Relaxed structures from a DFT study of the aqueous cleavage of the Hf-O bond of HfF3-OSi(OH)3 (a cluster model of a silicate of Hf) by HCl; 3 further explicit waters, its parts already together

They can include metastable forms and fragments. Learned potentials proposed many of the starting structures.

The reactants' complex (1 Cl, 3 F, 10 H, 1 Hf, 7 O and 1 Si atoms, singlet), relaxed in B3LYP-D4 in a continuum of water:
23
pbc="F F F"
O 0.375 -0.655 2.316
Si 0.217 0.952 1.869
O 1.118 1.905 2.844
O -1.307 1.466 2.159
O 0.633 0.967 0.324
Hf 0.98 0.942 -1.668
F 2.942 0.751 -1.549
F 0.941 2.884 -1.967
F 0.909 0.489 -3.618
Cl -3.089 -0.391 0.311
O -0.695 -2.158 0.545
O 0.918 -1.455 -1.472
O -1.231 0.662 -1.873
H 0.197 -0.901 3.238
H 2.082 1.817 2.824
H -2.003 0.989 1.655
H -0.227 -1.665 1.316
H -0.136 -1.971 -0.269
H -1.576 -1.664 0.419
H 1.779 -1.844 -1.232
H 0.658 -1.898 -2.3
H -1.846 0.357 -1.151
H -1.639 0.42 -2.72

The products' complex (1 Cl, 3 F, 10 H, 1 Hf, 7 O and 1 Si atoms, singlet), relaxed in B3LYP-D4 in a continuum of water:
23
pbc="F F F"
O -1.229 1.813 0.307
Si -0.775 1.096 1.721
O -1.658 1.571 3.003
O 0.753 1.467 2.136
O -0.893 -0.507 1.397
Hf 2.055 -0.391 -1.464
F 2.214 1.118 -0.13
F 3.804 -1.194 -1.067
F 1.417 -1.873 -2.615
Cl 2.803 1.016 -3.328
O -0.068 0.259 -1.639
O 1.306 -1.594 0.286
O -2.063 -1.393 -0.885
H -1.303 2.779 0.257
H -2.603 1.358 3.038
H 1.412 1.381 1.412
H -1.476 -0.821 0.659
H -0.774 -0.436 -1.556
H -0.412 1.006 -1.091
H 1.945 -1.916 0.942
H 0.519 -1.245 0.787
H -2.961 -1.141 -1.157
H -2.015 -2.355 -1.01

An intermediate (1 Cl, 3 F, 10 H, 1 Hf, 7 O and 1 Si atoms, singlet), relaxed in B3LYP-D4 in a continuum of water:
23
pbc="F F F"
O -1.128 1.676 1.307
Si 0.252 0.83 1.688
O 1.083 1.522 2.913
O -0.314 -0.606 2.27
O 1.062 0.694 0.323
Hf 1.718 0.311 -1.567
F 2.459 2.1 -1.967
F -0.107 0.912 -2.32
F 2.124 -0.455 -3.375
Cl 3.905 -0.571 -0.71
O -1.596 -1.727 0.062
O 0.741 -1.711 -1.291
O -2.15 0.628 -0.869
H -1.744 1.919 2.017
H 1.643 2.292 2.73
H 0.305 -1.22 2.695
H -1.885 1.147 -0.04
H -2.193 -2.491 0.109
H -1.29 -1.536 0.979
H 0.722 -2.336 -2.033
H -0.127 -1.8 -0.812
H -1.387 0.768 -1.527
H -2.09 -0.347 -0.583

An intermediate (1 Cl, 3 F, 10 H, 1 Hf, 7 O and 1 Si atoms, singlet), relaxed in B3LYP-D4 in a continuum of water:
23
pbc="F F F"
O 1.177 -0.895 -2.849
Si 1.046 -1.196 -1.261
O -0.165 -2.217 -0.901
O 2.505 -1.769 -0.818
O 0.763 0.248 -0.447
Hf -0.512 2.123 -0.676
F 0.909 3.087 -1.629
F 0.215 2.525 1.122
F -1.851 3.551 -0.732
Cl -1.326 1.068 -2.823
O -1.224 -1.357 1.476
O -2.05 0.897 0.379
O 1.133 -0.004 2.117
H 0.473 -0.348 -3.244
H -0.642 -2.051 -0.052
H 2.566 -2.421 -0.104
H 1.988 -0.308 2.463
H -1.78 -1.85 2.1
H -0.443 -1.04 1.979
H -2.978 0.86 0.096
H -1.82 0.02 0.811
H 1.004 0.177 0.539
H 1.013 0.901 2.455

A reactant or product on its own (1 Cl, 3 F and 1 Hf atoms, singlet), relaxed in B3LYP-D4 in a continuum of water:
5
pbc="F F F"
F -1.183 -1.56 -0.107
Hf 0.047 -0.082 0.046
F 0.403 0.324 1.897
F 1.697 -0.508 -0.855
Cl -0.964 1.827 -0.981
